Relaxed structures from a DFT study of the aqueous cleavage of the Si-Si bond of Si(GeH3)2(OH)-SiH3 (a cluster model of SiGe) by HF; 3 further explicit waters

They can include metastable forms and fragments. Learned potentials proposed many of the starting structures.

The reactants' complex (1 F, 2 Ge, 17 H, 4 O and 2 Si atoms, singlet), relaxed in B3LYP-D4 in a continuum of water:
26
pbc="F F F"
O -0.996 0.588 -0.694
Si 0.526 1.154 -0.276
Ge 0.333 3.187 0.982
Ge 1.69 -0.46 1.069
Si 1.677 1.498 -2.29
F -2.038 -2.555 1.829
O -2.56 0.088 1.399
O -0.646 -3.376 0.054
O -1.052 -1.792 -2.04
H -1.617 0.415 0.072
H -0.467 2.942 2.281
H -0.394 4.285 0.176
H 1.729 3.718 1.373
H 3.032 0.12 1.565
H 1.999 -1.754 0.281
H 0.852 -0.85 2.306
H 3.06 1.957 -1.994
H 1.754 0.232 -3.07
H 1.004 2.525 -3.13
H -1.043 -0.895 -1.624
H -2.383 -0.851 1.629
H -2.243 0.599 2.16
H 0.289 -3.283 0.301
H -1.429 -2.903 1.068
H -0.766 -2.799 -0.759
H -0.313 -1.788 -2.668

The products' complex (1 F, 2 Ge, 17 H, 4 O and 2 Si atoms, singlet), relaxed in B3LYP-D4 in a continuum of water:
26
pbc="F F F"
O -0.237 -1.295 -0.837
Si -1.819 -0.902 -0.659
Ge -2.337 0.828 -2.229
Ge -2.393 -0.504 1.638
Si 0.957 1.962 1.429
F -2.698 -2.214 -1.116
O 1.315 -2.08 1.117
O 3.388 -0.624 0.109
O 1.811 0.137 -2.024
H 2.325 2.446 1.118
H -3.848 1.133 -2.211
H -1.937 0.391 -3.653
H -1.57 2.114 -1.871
H -1.995 0.927 2.048
H -1.661 -1.499 2.562
H -3.913 -0.661 1.842
H 0.229 1.693 0.168
H 1.04 0.72 2.233
H 0.235 3.002 2.202
H 2.916 -0.309 -0.702
H 0.304 -1.643 -0.059
H 1.024 -1.65 1.937
H 2.127 -1.582 0.838
H 4.132 -1.152 -0.218
H 1.009 -0.319 -1.68
H 1.595 1.081 -1.983

An intermediate (1 F, 2 Ge, 17 H, 4 O and 2 Si atoms, singlet), relaxed in B3LYP-D4 in a continuum of water:
26
pbc="F F F"
O -1.43 -0.535 0.374
Si -0.603 0.924 -0.045
Ge -0.421 1.595 2.438
Ge 1.793 0.862 -0.223
Si -1.741 2.935 -0.473
F -0.795 0.387 -1.743
O 1.763 -2.96 0.879
O 0.114 -1.883 -2.814
O -0.426 -2.747 -0.47
H -1.619 -0.64 1.318
H -0.128 0.42 3.433
H -1.662 2.289 3.094
H 0.731 2.605 2.745
H 2.346 0.352 -1.578
H 2.402 2.266 0.014
H 2.411 -0.047 0.873
H -1.908 3.317 -1.906
H -3.108 2.877 0.121
H -1.025 4.051 0.207
H -0.189 -2.521 -1.446
H 2.174 -2.078 0.921
H 2.427 -3.527 0.455
H -0.217 -0.981 -2.588
H -0.467 -2.208 -3.52
H 0.452 -2.857 0.043
H -0.871 -1.895 -0.11

An intermediate (1 F, 2 Ge, 17 H, 4 O and 2 Si atoms, singlet), relaxed in B3LYP-D4 in a continuum of water:
26
pbc="F F F"
O -1.247 -0.383 0.122
Si -1.198 1.139 -0.511
Ge -0.037 2.675 0.921
Ge -0.396 1.014 -2.764
Si -0.497 -0.669 3.178
F -2.75 1.671 -0.591
O 2.095 -0.702 0.779
O 1.7 -2.006 -1.518
O -0.696 -2.477 -1.209
H -0.936 -0.522 1.14
H 1.451 2.29 1.03
H -0.124 4.089 0.309
H -0.648 2.716 2.335
H -1.068 -0.152 -3.517
H -0.685 2.327 -3.518
H 1.127 0.78 -2.755
H -1.669 -0.032 3.9
H 0.639 0.019 3.911
H -0.47 -2.012 3.885
H -1 -1.65 -0.673
H 2.259 0.247 0.65
H 1.899 -1.489 -0.684
H 0.361 -2.303 -1.408
H 1.81 -1.373 -2.247
H 1.256 -0.729 1.291
H -1.175 -2.469 -2.058
